Relaxed structures from a DFT study of interstitial H in amorphous InGaZnO4 of low density (5.24 g/cm³)

They can include metastable forms and reference structures, such as a clean host or a free molecule. Learned potentials proposed many of the starting structures, and made any amorphous part.

A periodic cell (Ga24HIn24O96Zn24, charge +1), relaxed in HSE06:
169
Lattice="13.4749 0 0 0 13.4749 0 0 0 13.4749" pbc="T T T"
O 8.274 3.545 0.083
In 6.969 5.375 0.199
O 9.377 12.23 0.163
O 2.808 5.555 0.307
Zn 12.032 5.902 0.414
O 5.517 7.219 0.397
O 10.843 1.344 0.502
O 1.267 8.797 0.532
O 10.426 6.919 0.608
O 13.353 0.098 0.77
O 11.675 4.037 0.904
O 2.821 0.496 1.077
Zn 10.585 8.872 1.058
In 1.345 6.858 1.162
O 8.777 9.428 1.411
In 9.627 2.825 1.508
Zn 0.316 10.134 1.471
O 1.387 3.91 1.802
Ga 1.28 13.117 1.816
Zn 8.858 12.863 1.912
Zn 11.873 0.671 2.009
O 7.755 5.793 1.991
O 12.07 9.46 2.131
Zn 9.64 5.903 2.202
O 13.01 6.387 2.202
Zn 4.925 7.009 2.173
O 1.479 11.376 2.275
O 5.134 5.048 2.403
O 7.246 11.729 2.354
O 8.981 1.139 2.53
In 12.967 3.975 2.596
O 2.843 6.848 2.606
Ga 3.407 0.944 2.846
In 3.179 4.495 2.77
Ga 8.343 10.314 2.914
O 9.889 4.106 3.084
O 12.134 2.079 3.335
O 12.539 12.758 3.307
O 9.688 11.549 3.416
O 1.796 0.282 3.478
O 3.664 2.606 3.494
In 6.868 4.771 3.534
In 11.972 7.765 3.519
O 4.933 0.205 3.564
O 10.121 6.947 3.722
In 11.724 10.949 3.7
Ga 6.195 12.38 3.681
O 6.764 2.83 3.962
O 5.003 7.551 4.076
Zn 8.21 1.633 4.199
Ga 3.21 7.124 4.382
O 5.518 10.837 4.424
In 1.408 11.838 4.381
O 8.045 9.382 4.483
O 0.199 10.142 4.498
Zn 5.188 2.035 4.592
O 13.061 4.305 4.631
O 11.114 9.358 4.747
In 10.924 3.327 4.792
O 2.916 5.327 4.777
In 12.49 0.518 5.014
O 7.444 13.194 4.957
O 7.726 5.715 5.176
In 6.186 8.774 5.202
O 13.019 7.312 5.283
Zn 9.215 12.23 5.26
Ga 9.481 6.31 5.358
O 2.318 8.256 5.444
O 9.348 2.277 5.569
Ga 0.56 8.797 5.657
Ga 9.553 9.363 5.659
O 10.786 13.131 5.844
O 10.823 5.167 5.863
Ga 12.603 5.633 5.876
Ga 4.565 11.164 5.929
O 2.851 11.675 5.878
O 0.481 12.886 5.987
O 12.162 2.135 6.249
Zn 0.324 3.13 6.307
Ga 3.179 4.547 6.388
O 5.481 1.455 6.479
O 9.642 7.771 6.487
Ga 6.723 0.117 6.645
O 5.003 4.343 6.582
O 4.701 9.467 6.612
O 2.27 2.934 6.689
O 9.335 10.844 6.703
O 6.785 7.74 7.001
In 10.095 1.161 7.102
In 6.781 5.516 7.077
O 5.691 12.117 7.054
O 13.449 4.825 7.248
Zn 2.888 8.826 7.214
O 0.927 9.286 7.411
In 1.839 12.554 7.497
Ga 5.55 2.877 7.64
O 8.136 0.317 7.794
O 7.223 3.469 7.849
O 2.662 5.581 7.848
O 8.724 5.665 7.976
Zn 8.583 7.563 8.054
Zn 5.578 8.581 8.239
Ga 2.608 2.335 8.438
Zn 10.136 11.41 8.355
O 10.085 2.734 8.566
Ga 8.766 4.006 8.713
Ga 1.046 5.072 8.694
O 2.264 0.597 8.826
O 3.69 8.239 8.835
O 3.476 11.569 8.79
Ga 5.293 11.668 8.805
O 10.605 13.455 8.932
O 4.33 2.779 9.036
O 5.982 5.997 9.032
In 13.472 9.789 9.09
O 0.618 11.817 9.2
In 3.988 6.248 9.306
O 6.102 10.088 9.327
O 1.453 3.401 9.399
O 11.538 10.432 9.472
Zn 12.473 12.889 9.527
O 8.79 8.679 9.63
H 9.692 9.025 9.623
Ga 8.1 13.19 9.55
O 12.734 1.318 9.687
O 0.319 6.361 9.688
O 6.251 12.909 9.739
Ga 10.989 1.749 9.794
O 8.778 11.496 9.812
Ga 7.676 10.113 10.26
In 2.486 12.401 10.437
O 8.341 4.267 10.473
Zn 0.565 2.241 10.638
Zn 7.009 5.704 10.647
Zn 3.639 9.072 10.635
O 3.293 5.168 10.889
O 13.41 8.902 11.036
O 8.429 0.624 11.126
Zn 5.601 0.466 11.161
In 4.515 3.468 11.15
O 5.013 7.847 11.175
Ga 0.671 6.993 11.287
O 2.547 10.49 11.336
O 6.087 2.205 11.526
O 10.513 2.168 11.512
In 11.772 10.339 11.592
O 11.815 12.56 11.612
In 8.123 2.667 11.697
O 2.273 7.802 11.709
O 3.929 13.307 11.703
O 1.311 0.104 11.817
O 7.364 9.874 12.028
O 5.706 4.972 12.097
O 7.801 6.759 12.17
O 0.128 2.962 12.307
Ga 1.372 9.487 12.308
In 10.095 0.162 12.368
O 3.017 2.628 12.388
In 4.055 6.487 12.441
Zn 9.421 7.556 12.523
Zn 6.415 8.273 12.467
O 10.329 9.298 12.544
Ga 13.374 12.734 12.64
Ga 2.84 0.849 12.749
O 0.19 6.093 12.836
Zn 11.838 2.747 12.907
O -0.001 10.879 12.875
In 1.593 4.038 13.145
Zn 8.622 10.541 13.273

A periodic cell (Ga24HIn24O96Zn24, charge -1), relaxed in r2SCAN:
169
Lattice="13.4749 0 0 0 13.4749 0 0 0 13.4749" pbc="T T T"
O 8.276 3.619 0.111
In 7.063 5.479 0.167
O 9.341 12.279 0.19
O 2.846 5.46 0.374
O 5.493 7.278 0.39
O 10.812 1.378 0.479
Zn 12.015 5.87 0.497
O 13.333 0.235 0.704
O 1.319 8.807 0.686
O 10.469 6.853 0.754
Zn 10.513 8.747 0.873
O 2.864 0.529 0.988
O 11.672 3.982 0.991
In 1.388 6.822 1.217
O 8.776 9.468 1.379
In 9.67 2.902 1.531
Ga 1.279 13.21 1.697
O 1.421 3.804 1.799
Zn 0.472 9.953 1.917
Zn 8.862 12.922 1.925
Zn 11.816 0.709 1.987
O 7.711 6.008 2.012
O 11.994 9.412 2.05
Zn 5.098 6.985 2.216
O 1.562 11.486 2.166
Zn 9.604 6.034 2.275
O 13.073 6.325 2.292
O 7.238 11.778 2.3
O 5.239 5.031 2.415
O 9.116 1.165 2.588
In 13.046 3.977 2.65
O 2.92 6.827 2.62
In 3.253 4.519 2.687
Ga 3.4 0.985 2.787
Ga 8.316 10.342 2.87
O 9.656 4.183 3.163
O 12.473 12.792 3.238
O 12.067 2.133 3.348
O 1.735 0.409 3.372
O 9.633 11.586 3.441
O 4.915 0.225 3.518
O 3.689 2.633 3.46
In 7.056 4.722 3.497
In 11.958 7.782 3.504
In 11.647 10.958 3.521
Ga 6.196 12.42 3.639
O 6.795 2.776 3.89
O 10.113 6.991 3.862
O 5.057 7.546 4.094
O 0.353 10.028 4.053
Zn 8.253 1.619 4.228
In 1.419 11.925 4.265
Ga 3.272 7.087 4.406
O 8.071 9.365 4.426
O 5.561 10.853 4.38
Zn 5.192 2.076 4.559
O 13.117 4.331 4.697
In 10.897 3.396 4.809
O 2.929 5.294 4.77
O 11.215 9.453 4.797
O 7.436 13.224 4.92
In 12.411 0.527 4.998
O 7.75 5.724 5.203
In 6.21 8.816 5.212
O 13.063 7.399 5.303
Zn 9.184 12.238 5.314
Ga 9.489 6.318 5.506
O 2.361 8.171 5.502
Ga 0.667 8.912 5.487
O 9.309 2.378 5.606
Ga 9.581 9.348 5.592
O 2.93 11.93 5.704
O 10.897 5.212 5.923
Ga 12.684 5.704 5.905
Ga 4.568 11.244 5.86
O 0.38 12.798 5.864
O 10.711 13.195 5.89
O 12.141 2.16 6.256
Zn 0.297 3.143 6.328
O 5.45 1.496 6.431
Ga 3.188 4.54 6.393
Ga 6.692 0.158 6.612
O 5.009 4.342 6.56
O 9.627 7.833 6.56
O 4.675 9.547 6.564
O 2.23 2.954 6.703
O 9.237 10.79 6.682
O 6.741 7.781 7.034
O 1.105 10.002 6.951
O 5.707 12.135 7.013
In 6.754 5.564 7.073
In 10.045 1.245 7.152
Zn 2.849 9.064 7.21
O 13.455 4.872 7.339
In 1.696 12.294 7.423
Ga 5.568 2.891 7.634
O 8.101 0.407 7.716
O 7.245 3.489 7.83
O 2.687 5.543 7.906
O 8.732 5.728 7.925
Zn 8.596 7.641 8.172
Zn 5.516 8.682 8.206
Ga 2.62 2.19 8.388
Zn 10.004 10.954 8.392
O 10.178 2.907 8.551
O 2.238 0.461 8.68
Ga 8.772 4.076 8.706
Ga 1.161 4.875 8.727
O 3.48 11.463 8.742
O 3.614 8.322 8.802
In 13.455 9.627 8.828
Ga 5.284 11.742 8.782
O 4.325 2.713 9.005
O 5.936 5.893 9.034
O 10.278 0.194 9.121
O 0.607 11.758 9.223
H 0.011 6.9 9.268
O 6.017 10.134 9.345
O 1.461 3.223 9.434
In 3.987 6.363 9.359
O 11.596 10.776 9.438
Zn 12.282 12.741 9.543
Ga 8.281 13.263 9.489
O 12.661 1.189 9.637
O 6.326 12.982 9.625
Ga 10.973 1.836 9.82
O 8.675 8.627 9.766
O 8.733 11.488 9.772
O 0.36 6.193 9.853
Ga 7.628 10.106 10.203
In 2.413 12.329 10.357
O 8.316 4.32 10.463
Zn 6.977 5.751 10.64
Zn 3.542 9.092 10.643
Zn 0.577 1.96 10.653
O 3.227 5.182 10.871
Zn 5.642 0.518 11.027
In 4.504 3.512 11.098
O 4.939 7.821 11.114
O 8.322 0.634 11.188
O 2.518 10.477 11.436
O 6.063 2.249 11.527
O 10.456 2.272 11.526
Ga 0.615 7.025 11.525
O 13.252 8.679 11.538
In 11.829 10.329 11.526
O 3.936 13.323 11.539
Zn 9.095 8.102 11.632
O 11.755 12.631 11.637
O 1.295 0.194 11.736
In 8.114 2.714 11.709
O 2.269 7.761 11.821
O 7.379 9.846 12.016
O 5.694 5.013 12.113
O 7.782 6.835 12.093
O 0.08 2.962 12.198
In 10.042 0.196 12.346
O 3.02 2.641 12.34
Zn 6.337 8.298 12.431
O 10.261 9.394 12.448
Ga 1.284 9.54 12.448
In 4.026 6.471 12.482
Ga 2.895 0.849 12.646
Ga 13.343 12.807 12.592
O 0.016 10.98 12.776
Zn 11.844 2.746 12.915
O 0.222 5.921 12.95
In 1.559 3.986 13.13
Zn 8.62 10.595 13.258

A periodic cell (Ga24HIn24O96Zn24, charge -1), relaxed in HSE06:
169
Lattice="13.4749 0 0 0 13.4749 0 0 0 13.4749" pbc="T T T"
O 8.329 3.607 0.075
In 7.127 5.47 0.139
O 9.287 12.31 0.171
O 2.819 5.479 0.361
O 5.5 7.261 0.392
O 10.852 1.355 0.499
Zn 11.985 5.87 0.468
O 13.396 0.165 0.709
O 1.318 8.784 0.686
O 10.438 6.843 0.754
O 11.712 3.973 0.915
Zn 10.505 8.736 0.868
O 2.899 0.496 0.982
In 1.346 6.8 1.208
O 8.781 9.488 1.383
In 9.702 2.897 1.51
Ga 1.344 13.138 1.689
O 1.371 3.863 1.816
Zn 8.804 12.959 1.902
Zn 11.931 0.709 1.975
O 7.737 5.818 2.017
Zn 0.51 9.903 1.966
O 11.998 9.402 2.053
Zn 4.948 7.022 2.176
O 1.61 11.435 2.201
Zn 9.622 5.983 2.298
O 13.034 6.339 2.281
O 7.214 11.78 2.31
O 8.966 1.23 2.52
O 5.112 5.089 2.482
In 12.966 3.993 2.635
O 2.85 6.846 2.638
Ga 3.409 0.973 2.778
In 3.165 4.509 2.753
Ga 8.309 10.361 2.866
O 9.981 4.166 3.108
O 12.491 12.756 3.262
O 1.764 0.365 3.357
O 12.136 2.09 3.357
O 3.67 2.623 3.447
O 9.624 11.609 3.422
O 4.931 0.244 3.511
In 11.933 7.783 3.503
In 11.622 10.951 3.484
In 6.851 4.809 3.562
Ga 6.194 12.428 3.656
O 10.086 7.012 3.854
O 6.76 2.864 3.971
O 5.023 7.583 4.078
O 0.356 10.019 4.066
Zn 8.227 1.693 4.208
In 1.407 11.915 4.285
Ga 3.252 7.096 4.412
O 8.046 9.391 4.424
O 5.544 10.876 4.401
Zn 5.173 2.063 4.561
O 13.116 4.348 4.679
In 10.953 3.38 4.839
O 2.922 5.307 4.798
O 11.187 9.462 4.762
O 7.428 13.245 4.927
In 12.413 0.513 5.004
O 7.741 5.723 5.208
In 6.186 8.834 5.2
O 13.037 7.408 5.292
Zn 9.189 12.252 5.3
Ga 9.486 6.319 5.487
O 2.337 8.145 5.526
Ga 0.657 8.905 5.495
O 9.339 2.376 5.581
Ga 9.567 9.353 5.577
O 2.916 11.929 5.723
O 10.894 5.222 5.919
Ga 12.674 5.712 5.892
Ga 4.555 11.255 5.882
O 0.395 12.816 5.873
O 10.706 13.22 5.892
O 12.175 2.159 6.243
Zn 0.321 3.161 6.301
O 5.447 1.514 6.447
Ga 3.194 4.564 6.423
O 9.618 7.836 6.537
Ga 6.683 0.171 6.614
O 5.013 4.384 6.585
O 4.662 9.554 6.561
O 2.253 2.973 6.71
O 9.265 10.798 6.664
O 1.097 9.992 6.95
O 6.734 7.794 7.001
O 5.694 12.156 7.024
In 10.014 1.247 7.145
In 6.769 5.588 7.091
Zn 2.841 9.053 7.217
O 13.467 4.887 7.314
In 1.703 12.33 7.433
Ga 5.569 2.915 7.634
O 8.08 0.43 7.728
O 7.24 3.519 7.835
O 2.684 5.552 7.931
O 8.738 5.734 7.942
Zn 8.617 7.649 8.16
Zn 5.516 8.681 8.197
Ga 2.636 2.207 8.394
Zn 10.018 10.98 8.384
O 10.169 2.896 8.547
O 2.251 0.482 8.682
Ga 8.777 4.078 8.705
Ga 1.145 4.882 8.716
O 3.623 8.303 8.803
In 0.003 9.626 8.827
O 3.497 11.487 8.758
Ga 5.299 11.744 8.793
O 4.335 2.738 9.012
O 5.955 5.96 9.034
O 10.271 0.193 9.093
O 0.632 11.768 9.212
H 0.017 6.914 9.271
O 6.038 10.134 9.325
O 1.458 3.236 9.421
In 3.999 6.353 9.369
O 11.61 10.788 9.443
Zn 12.304 12.737 9.548
Ga 8.284 13.265 9.492
O 12.656 1.184 9.635
O 6.338 12.971 9.65
O 8.729 11.489 9.749
Ga 10.966 1.817 9.807
O 0.342 6.192 9.846
O 8.686 8.631 9.756
Ga 7.638 10.105 10.193
In 2.423 12.307 10.368
O 8.311 4.295 10.46
Zn 0.581 1.96 10.63
Zn 6.982 5.737 10.642
Zn 3.515 9.057 10.651
O 3.282 5.165 10.878
Zn 5.653 0.484 11.067
In 4.522 3.492 11.133
O 4.926 7.807 11.136
O 8.354 0.64 11.184
O 2.507 10.458 11.442
O 6.071 2.227 11.539
O 10.478 2.247 11.518
Ga 0.603 7.011 11.523
In 11.839 10.309 11.508
Zn 9.101 8.114 11.617
O 13.226 8.647 11.581
O 11.757 12.632 11.648
O 3.934 13.308 11.552
O 1.308 0.174 11.731
In 8.116 2.696 11.703
O 2.257 7.74 11.808
O 7.391 9.833 12.001
O 5.721 4.995 12.134
O 7.793 6.836 12.093
O 0.127 2.924 12.208
In 10.061 0.2 12.361
O 3.038 2.636 12.376
Zn 6.333 8.292 12.428
O 10.269 9.406 12.443
Ga 1.27 9.517 12.45
In 4.037 6.449 12.488
Ga 2.896 0.842 12.645
Ga 13.355 12.787 12.578
O 0.013 10.965 12.737
Zn 11.863 2.734 12.878
O 0.208 5.907 12.939
In 1.558 3.976 13.154
Zn 8.62 10.598 13.255

A periodic cell (Ga24HIn24O96Zn24, charge -1), relaxed in r2SCAN:
169
Lattice="13.4749 0 0 0 13.4749 0 0 0 13.4749" pbc="T T T"
O 8.311 3.622 0.123
In 7.109 5.479 0.19
O 9.38 12.285 0.196
O 2.916 5.445 0.368
O 5.571 7.24 0.432
O 10.865 1.371 0.483
Zn 12.137 5.876 0.559
O 1.472 8.831 0.61
O 13.278 0.117 0.83
Zn 10.577 8.84 0.828
O 11.661 4.01 1.022
O 2.785 0.493 1.112
In 1.483 6.863 1.171
O 10.785 6.989 1.264
O 8.815 9.479 1.335
Zn 0.35 10.143 1.409
In 9.69 2.854 1.522
O 1.49 3.712 1.778
Ga 1.219 13.161 1.86
O 7.736 5.997 2.045
O 12.101 9.47 1.963
Zn 8.896 12.851 1.956
Zn 11.738 0.661 2.085
O 13.269 6.235 2.295
Zn 5.173 6.902 2.257
O 1.459 11.411 2.278
O 7.257 11.738 2.344
O 5.296 4.944 2.446
Zn 9.588 5.952 2.408
O 9.256 1.081 2.613
In 13.121 3.92 2.636
O 3.012 6.781 2.581
In 3.291 4.469 2.679
Ga 3.371 0.922 2.896
Ga 8.37 10.299 2.868
O 9.526 4.045 3.192
In 11.896 7.622 3.296
O 12.088 2.099 3.358
O 12.485 12.752 3.375
O 3.666 2.584 3.531
In 7.137 4.622 3.516
O 9.679 11.554 3.454
O 4.91 0.168 3.583
O 1.734 0.293 3.551
In 11.724 10.855 3.555
Ga 6.211 12.377 3.683
O 6.815 2.668 3.873
O 10.262 6.62 4.044
O 5.078 7.477 4.133
Zn 8.297 1.548 4.207
Ga 3.275 7.054 4.372
O 10.968 9.226 4.447
O 8.021 9.263 4.357
O 0.175 10.086 4.417
O 5.534 10.834 4.438
In 1.38 11.786 4.394
Zn 5.205 2.044 4.584
O 13.012 4.262 4.669
O 2.894 5.269 4.749
In 10.919 3.332 4.792
O 7.462 13.182 4.951
In 12.419 0.412 5.122
O 7.755 5.647 5.235
O 12.973 7.279 5.184
In 6.172 8.815 5.212
Zn 9.222 12.171 5.325
O 2.367 8.2 5.4
Ga 0.589 8.695 5.542
Ga 9.523 9.226 5.528
O 9.364 2.268 5.596
Ga 9.504 6.158 5.695
O 2.928 11.933 5.801
Ga 12.591 5.639 5.884
Ga 4.569 11.215 5.937
O 10.726 13.091 6.048
O 10.87 5.001 6.132
O 0.349 12.599 6.154
O 12.208 2.061 6.307
Zn 0.318 3.118 6.352
Ga 3.146 4.543 6.384
O 5.459 1.482 6.473
Ga 6.724 0.155 6.63
O 4.979 4.357 6.571
O 9.683 7.784 6.582
O 4.624 9.516 6.612
O 9.147 10.671 6.623
O 2.277 2.908 6.719
H 11.652 10.415 6.728
O 6.769 7.813 7.017
In 6.713 5.591 7.062
O 5.724 12.138 7.053
In 10.058 1.228 7.208
O 0.066 4.852 7.22
Zn 2.813 8.882 7.23
O 0.942 9.386 7.23
In 2.003 12.763 7.501
Ga 5.578 2.913 7.631
In 13.023 10.833 7.689
O 8.106 0.416 7.768
O 7.251 3.519 7.795
O 2.655 5.537 7.896
O 8.726 5.748 7.88
Zn 8.582 7.668 8.146
Zn 5.534 8.645 8.233
Zn 9.962 10.853 8.335
Ga 2.665 2.441 8.503
O 10.172 2.941 8.545
Ga 8.765 4.104 8.681
Ga 1.023 5.048 8.755
O 3.669 8.245 8.823
O 3.5 11.675 8.766
Ga 5.32 11.786 8.832
O 2.353 0.713 8.923
O 5.97 6.013 9.033
O 0.614 12.045 9.043
O 4.398 2.86 9.063
O 10.291 0.27 9.213
In 3.968 6.258 9.34
O 5.978 10.143 9.372
O 11.608 10.874 9.412
O 1.43 3.379 9.47
Ga 8.305 13.281 9.539
O 12.656 1.304 9.7
O 8.694 8.684 9.715
O 8.734 11.488 9.711
Zn 12.212 12.88 9.659
O 6.352 12.989 9.722
O 0.209 6.179 9.839
Ga 10.97 1.954 9.86
Ga 7.615 10.132 10.187
O 8.292 4.322 10.438
In 2.419 12.348 10.447
Zn 3.619 9.051 10.63
Zn 0.61 2.065 10.651
Zn 6.994 5.792 10.653
O 3.318 5.149 10.936
Zn 5.642 0.468 11.16
O 8.36 0.63 11.24
In 4.569 3.485 11.205
O 5.03 7.86 11.192
Ga 0.617 6.961 11.359
In 11.949 10.258 11.412
O 2.553 10.454 11.353
O 13.324 8.679 11.461
O 6.102 2.202 11.625
O 10.45 2.341 11.57
Zn 9.113 8.156 11.566
In 8.141 2.728 11.718
O 2.302 7.714 11.729
O 11.807 12.599 11.678
O 3.943 13.283 11.69
O 1.296 0.137 11.826
O 7.448 9.842 12.003
O 5.775 5.014 12.126
O 7.873 6.845 12.113
O 0.129 2.899 12.29
Ga 1.377 9.42 12.327
In 10.094 0.207 12.361
O 3.04 2.603 12.389
O 10.353 9.373 12.393
In 4.085 6.486 12.487
Zn 6.413 8.304 12.505
Ga 13.357 12.758 12.69
Ga 2.868 0.826 12.761
Zn 11.867 2.776 12.948
O 0.279 5.967 12.939
O 0.073 10.917 12.857
In 1.595 4.023 13.112
Zn 8.677 10.618 13.228

A periodic cell (Ga24HIn24O96Zn24, charge -1), relaxed in HSE06:
169
Lattice="13.4749 0 0 0 13.4749 0 0 0 13.4749" pbc="T T T"
O 8.38 3.656 0.141
In 7.172 5.476 0.152
O 9.393 12.274 0.205
O 2.902 5.452 0.29
Zn 12.089 6.015 0.415
O 5.586 7.232 0.394
O 10.952 1.358 0.511
O 1.471 8.806 0.572
O 11.608 4.17 0.839
Zn 10.562 8.928 0.827
O 13.332 13.437 0.963
In 1.492 6.843 1.1
O 2.836 0.468 1.155
O 10.75 7.069 1.226
O 8.809 9.552 1.339
Zn 0.375 10.121 1.38
In 9.805 2.864 1.571
O 1.454 3.793 1.739
Zn 8.808 12.897 1.909
Ga 1.351 13.055 1.896
O 7.677 6.043 2.029
O 12.103 9.547 1.963
Zn 11.915 0.699 2.15
O 13.236 6.321 2.196
Zn 5.279 6.861 2.232
Zn 9.549 5.983 2.348
O 8.864 1.192 2.421
O 1.453 11.326 2.387
O 7.216 11.751 2.382
In 13.044 4.098 2.482
O 5.29 4.908 2.474
O 2.977 6.733 2.535
In 3.274 4.49 2.68
Ga 3.391 0.926 2.937
Ga 8.365 10.346 2.879
O 11.773 2.431 2.96
O 9.397 4.07 3.199
In 11.879 7.671 3.234
O 3.613 2.603 3.537
In 7.17 4.615 3.494
In 11.701 10.896 3.549
O 9.656 11.631 3.485
O 1.793 0.211 3.591
O 4.939 0.225 3.617
O 12.369 12.848 3.638
Ga 6.191 12.393 3.728
O 10.315 6.59 3.963
Zn 8.198 1.583 4.147
O 5.054 7.55 4.056
O 6.786 2.806 4.264
Ga 3.269 7.093 4.295
O 7.998 9.256 4.318
O 10.908 9.246 4.36
O 13.052 4.283 4.538
O 0.099 10.142 4.523
O 5.516 10.861 4.487
In 1.368 11.775 4.496
Zn 5.117 2.109 4.659
In 10.979 3.252 4.745
O 2.945 5.313 4.739
O 7.415 13.196 5.024
O 12.944 7.283 5.117
O 7.779 5.674 5.206
In 6.167 8.81 5.19
O 2.335 8.224 5.325
O 9.602 1.889 5.41
Zn 9.149 12.162 5.357
Ga 0.553 8.681 5.54
Ga 9.502 9.198 5.489
In 12.276 0.114 5.58
Ga 9.539 6.133 5.584
Ga 12.588 5.615 5.77
O 2.913 11.909 5.892
O 10.874 4.937 6.028
Ga 4.553 11.179 5.994
O 12.382 2.043 6.05
Zn 0.455 3.141 6.129
Ga 3.198 4.604 6.372
O 0.361 12.45 6.358
O 5.35 1.493 6.548
O 9.721 7.734 6.501
O 10.584 12.896 6.547
O 5.014 4.42 6.623
O 4.614 9.463 6.597
O 9.099 10.622 6.564
Ga 6.605 0.166 6.665
O 2.367 2.952 6.672
H 11.687 10.374 6.881
In 6.777 5.606 7.038
O 6.796 7.808 6.969
O 0.1 4.843 7.084
O 5.665 12.134 7.121
Zn 2.818 8.742 7.197
In 9.758 1.235 7.306
O 0.931 9.242 7.27
Ga 5.601 2.954 7.649
In 2.067 12.726 7.628
O 7.307 3.489 7.74
In 13.115 10.713 7.845
O 7.903 0.473 7.894
O 2.654 5.603 7.854
O 8.75 5.738 7.911
Zn 8.677 7.664 8.098
Zn 10.088 11.211 8.126
Zn 5.564 8.604 8.214
Ga 2.695 2.47 8.461
O 10.157 2.942 8.517
Ga 0.998 5.09 8.639
Ga 8.752 4.114 8.714
O 3.701 8.185 8.804
O 2.326 0.771 8.931
O 3.539 11.698 8.888
Ga 5.357 11.74 8.91
O 6.006 6 9.007
O 4.41 2.903 9.072
O 0.712 11.982 9.168
O 10.157 0.314 9.279
In 4.009 6.198 9.309
O 6.05 10.093 9.331
O 1.433 3.438 9.37
O 11.66 10.985 9.452
O 8.77 11.478 9.58
O 12.61 1.304 9.653
O 8.705 8.592 9.714
Zn 12.325 12.884 9.748
Ga 8.26 13.254 9.654
O 0.173 6.173 9.762
Ga 10.917 1.935 9.857
O 6.367 12.874 9.895
Ga 7.711 10.096 10.104
Zn 0.534 2.208 10.525
O 8.262 4.26 10.457
Zn 7.007 5.785 10.647
Zn 3.618 8.985 10.608
In 2.457 12.298 10.573
O 3.371 5.124 10.913
In 4.589 3.46 11.229
O 5.049 7.824 11.176
Zn 5.683 0.409 11.308
Ga 0.615 6.962 11.27
O 8.346 0.609 11.362
O 13.341 8.695 11.376
In 11.961 10.268 11.411
O 2.614 10.405 11.406
O 10.447 2.338 11.567
Zn 9.149 8.144 11.555
O 6.102 2.18 11.668
O 2.296 7.687 11.67
O 11.832 12.638 11.738
In 8.13 2.714 11.793
O 3.958 13.264 11.783
O 1.329 0.058 11.939
O 7.497 9.832 11.934
O 5.805 4.988 12.128
O 7.904 6.832 12.105
O 0.142 2.888 12.246
Ga 1.385 9.378 12.295
In 10.119 0.23 12.43
O 3.056 2.598 12.423
O 10.382 9.381 12.375
In 4.127 6.459 12.461
Zn 6.435 8.302 12.463
Ga 2.868 0.831 12.801
Ga 13.364 12.726 12.762
Zn 11.851 2.834 12.902
O 0.266 5.997 12.857
O 0.071 10.881 12.854
In 1.594 4.02 13.079
Zn 8.644 10.639 13.201
